Relaxed point defects in CNbTa (Pnma)

Each is one defect in a periodic cell, named by the atoms that it adds and removes. Nearby atoms may have rearranged, and its site needn't be the most stable one. Unless it was free, the lattice is the bulk crystal's, which may come from another functional.

One C vacancy (C47Nb48Ta48), relaxed in r2SCAN:
143
Lattice="0 0 -9.9155 0 9.289 14.8732 21.7881 18.5781 29.7464" pbc="T T T"
Nb 0.481 2.319 -3.719
Ta 2.27 2.314 -1.303
C 4.05 5.419 -0.059
C 1.377 3.852 -0.024
Nb 0.456 2.311 1.25
Ta 3.187 3.85 1.202
Nb 0.476 5.41 1.232
Nb 5.928 5.424 1.156
C 6.838 6.97 2.422
Nb 4.96 6.971 3.641
Ta 2.252 2.32 3.675
Ta 2.251 5.428 3.679
C 1.379 3.867 4.934
C 4.05 5.418 4.899
C 1.377 6.986 4.934
C 4.056 8.519 4.899
Nb 5.928 5.413 6.114
Nb 5.941 8.507 6.105
Ta 3.198 3.873 6.171
Nb 0.476 5.427 6.19
Ta 3.187 6.987 6.16
Nb 0.456 8.526 6.207
Ta 3.27 10.063 6.211
C 6.837 6.964 7.378
C 9.514 8.515 7.415
C 6.84 10.063 7.373
Ta 2.251 5.41 8.637
Nb 4.952 6.968 8.587
Ta 2.252 8.518 8.632
Ta 7.692 8.513 8.645
Nb 4.954 10.063 8.579
Nb 10.421 10.063 8.675
Ta 13.147 11.612 8.719
C 1.379 6.97 9.891
C 4.05 8.514 9.855
C 1.381 10.063 9.893
C 4.05 11.612 9.855
Ta 3.198 6.964 11.129
Nb 5.934 8.516 11.067
Ta 3.209 10.063 11.116
Ta 8.641 10.063 11.111
Nb 5.934 11.611 11.067
Nb 0.481 8.518 11.154
Nb 11.367 11.612 11.156
Ta 14.097 13.16 11.186
C 6.837 10.063 12.331
C 6.838 13.156 12.338
C 9.517 8.515 12.371
C 9.517 11.611 12.371
C 12.273 13.16 12.416
Ta 2.27 8.523 13.57
Ta 7.696 8.518 13.599
Nb 4.948 10.063 13.552
Nb 10.426 10.063 13.63
Ta 7.696 11.608 13.599
Nb 4.96 13.155 13.556
Nb 10.422 13.159 13.633
Ta 13.148 11.612 13.676
Ta 13.148 14.708 13.676
C 4.056 11.607 14.814
Nb 5.941 11.619 16.02
Ta 8.642 10.063 16.067
Nb 11.365 11.611 16.114
Ta 8.638 13.161 16.072
Ta 14.096 13.159 16.144
Nb 11.366 14.708 16.113
Ta 14.097 16.255 16.144
Nb 16.835 14.71 16.2
C 9.514 11.612 17.33
C 6.837 13.163 17.294
C 9.514 14.709 17.331
C 12.272 13.159 17.374
C 14.951 14.707 17.413
C 12.273 16.256 17.374
Nb 4.952 13.158 18.502
Ta 7.692 11.613 18.561
Nb 10.421 13.161 18.59
Ta 7.689 14.71 18.563
Ta 13.148 14.708 18.634
Nb 10.422 16.256 18.591
Ta 13.148 17.803 18.634
Ta 18.574 17.8 18.628
Nb 15.852 16.255 18.682
C 20.406 17.806 19.849
C 17.73 16.251 19.893
Ta 8.638 13.159 21.028
Ta 8.638 16.254 21.03
Nb 11.366 14.707 21.071
Ta 14.096 16.256 21.102
Nb 11.365 17.804 21.072
Ta 14.095 19.352 21.104
Ta 19.542 19.352 21.105
Nb 16.835 14.705 21.158
Nb 16.831 17.803 21.162
C 9.514 14.706 22.289
C 12.272 16.256 22.332
C 12.272 19.352 22.332
C 14.951 14.708 22.37
C 14.95 17.804 22.372
Ta 7.689 14.706 23.52
Nb 10.421 16.254 23.548
Nb 15.856 16.256 23.638
Ta 13.147 17.803 23.592
Ta 18.593 17.804 23.581
Nb 15.852 19.352 23.639
Nb 21.312 19.352 23.556
Ta 18.593 20.901 23.581
C 20.419 17.803 24.808
C 17.741 19.352 24.846
C 20.419 20.901 24.808
C 17.74 16.258 24.85
Ta 8.638 16.256 25.986
Nb 11.367 17.803 26.029
Nb 16.836 17.805 26.116
Ta 14.096 19.352 26.059
Ta 19.544 19.352 26.083
Nb 16.836 20.899 26.116
Ta 19.544 22.446 26.071
C 14.951 17.803 27.327
C 12.274 19.352 27.289
C 14.951 20.901 27.327
Nb 21.248 19.352 28.461
Ta 18.574 20.905 28.543
Nb 21.326 22.43 28.515
Ta 18.594 23.998 28.538
Nb 15.85 19.352 28.595
Nb 15.852 22.45 28.598
C 17.725 19.352 29.81
C 20.406 20.898 29.764
C 17.73 22.453 29.808
C 20.415 23.996 29.767
Ta 19.535 22.447 31.024
Ta 19.544 25.547 31.029
Nb 16.831 20.901 31.078
C 14.95 20.9 32.288
Nb 21.322 22.452 33.453
Ta 18.594 23.995 33.496
Nb 21.326 25.563 33.472
Nb 15.856 22.448 33.553
C 20.415 23.997 34.725
C 17.74 22.447 34.766
Ta 19.535 25.547 35.982
Nb 21.322 25.542 38.411
